Relaxed structures: Tl(0001) on Ca-ended CaZrO3(010) (orthorhombic perovskite structure)

The metal film is strained to fit the substrate, and the learned potential PET-MAD placed it. DFT then relaxed the substrate's upper half and the film's two nearest planes, with the rest of the film rigid.

The strained film alone (24 Tl atoms), relaxed in r2SCAN+rVV10:
24
Lattice="0 5.7553 0 -11.1295 0 0 0 0 36.6298" pbc="T T F"
Tl -8.683 2.87 22.635
Tl -10.553 5.75 22.639
Tl -6.819 0 22.679
Tl -4.964 2.892 22.744
Tl -1.287 2.88 22.694
Tl -3.136 0.015 22.75
Tl -10.516 2.212 25.34
Tl -8.694 5.091 25.337
Tl -6.844 2.217 25.35
Tl -3.11 2.212 25.376
Tl -4.979 5.091 25.373
Tl -1.238 5.096 25.355
Tl -10.527 0.019 27.941
Tl -6.818 0.019 27.941
Tl -3.108 0.019 27.941
Tl -8.673 2.897 27.941
Tl -4.963 2.897 27.941
Tl -1.253 2.897 27.941
Tl -10.527 1.937 30.699
Tl -6.818 1.937 30.699
Tl -3.108 1.937 30.699
Tl -8.673 4.815 30.699
Tl -4.963 4.815 30.699
Tl -1.253 4.815 30.699

The substrate's slab alone (16 Ca, 48 O and 16 Zr atoms), relaxed in r2SCAN+rVV10:
80
Lattice="0 5.7553 0 -11.1295 0 0 0 0 36.6298" pbc="T T F"
O -9.42 1.121 5.5
O -3.855 1.121 5.5
O -10.056 3.999 5.5
O -4.492 3.999 5.5
Zr -11.001 0.012 5.963
Zr -5.436 0.012 5.963
Zr -8.476 2.889 5.963
Zr -2.911 2.889 5.963
O -6.766 1.574 6.319
O -1.201 1.574 6.319
O -7.146 4.452 6.319
O -1.581 4.452 6.319
Ca -8.19 0.254 7.749
Ca -2.625 0.254 7.749
Ca -5.721 3.131 7.749
Ca -0.157 3.131 7.749
O -8.982 2.656 7.872
O -3.417 2.656 7.872
O -10.495 5.534 7.872
O -4.93 5.534 7.872
O -6.682 1.706 9.384
O -1.117 1.706 9.384
O -7.23 4.584 9.385
O -1.665 4.584 9.385
Zr -8.345 2.863 9.888
Zr -2.78 2.863 9.888
Zr -5.567 5.741 9.888
Zr -0.002 5.741 9.888
O -9.476 1.181 10.366
O -3.911 1.181 10.366
O -10.001 4.059 10.365
O -4.437 4.059 10.365
O -6.17 0.242 11.866
O -0.605 0.242 11.866
Ca -11.053 2.578 11.866
Ca -5.488 2.578 11.866
O -7.742 3.12 11.866
O -2.177 3.12 11.866
Ca -8.423 5.455 11.866
Ca -2.859 5.455 11.866
O -9.443 1.149 13.403
O -3.878 1.149 13.403
O -10.034 4.026 13.403
O -4.469 4.026 13.403
Zr -11.126 0.002 13.873
Zr -5.561 0.002 13.873
Zr -8.351 2.88 13.874
Zr -2.786 2.88 13.874
O -6.661 1.727 14.332
O -1.097 1.727 14.332
O -7.251 4.605 14.332
O -1.686 4.605 14.332
Ca -8.279 0.304 15.855
Ca -2.714 0.304 15.855
O -8.947 2.634 15.861
O -3.382 2.634 15.861
Ca -5.633 3.182 15.856
Ca -0.068 3.182 15.856
O -10.53 5.512 15.861
O -4.966 5.512 15.861
O -6.604 1.801 17.469
O -1.04 1.801 17.469
O -7.308 4.679 17.47
O -1.744 4.679 17.47
Zr -8.366 2.861 17.902
Zr -2.801 2.861 17.902
Zr -11.111 5.738 17.902
Zr -5.546 5.738 17.902
O -9.388 1.105 18.322
O -3.823 1.105 18.322
O -10.09 3.982 18.322
O -4.525 3.982 18.322
Ca -5.7 2.521 19.669
Ca -0.135 2.521 19.669
Ca -8.213 5.399 19.669
Ca -2.648 5.399 19.669
O -6.106 0.296 19.832
O -0.542 0.296 19.832
O -7.806 3.173 19.832
O -2.242 3.173 19.832

The strained film alone (24 Tl atoms), relaxed in r2SCAN+rVV10:
24
Lattice="0 5.7553 0 -11.1295 0 0 0 0 36.6298" pbc="T T F"
Tl -8.57 2.645 22.267
Tl -4.86 2.645 22.267
Tl -1.15 2.645 22.267
Tl -10.425 5.523 22.267
Tl -6.715 5.523 22.267
Tl -3.005 5.523 22.267
Tl -10.423 2.011 24.935
Tl -6.713 2.011 24.935
Tl -3.003 2.011 24.935
Tl -8.568 4.889 24.935
Tl -4.858 4.889 24.935
Tl -1.148 4.889 24.935
Tl -8.567 2.707 27.518
Tl -4.857 2.707 27.518
Tl -1.148 2.707 27.518
Tl -10.422 5.584 27.518
Tl -6.712 5.584 27.518
Tl -3.003 5.584 27.518
Tl -10.422 1.747 30.276
Tl -6.712 1.747 30.276
Tl -3.003 1.747 30.276
Tl -8.567 4.625 30.276
Tl -4.857 4.625 30.276
Tl -1.148 4.625 30.276
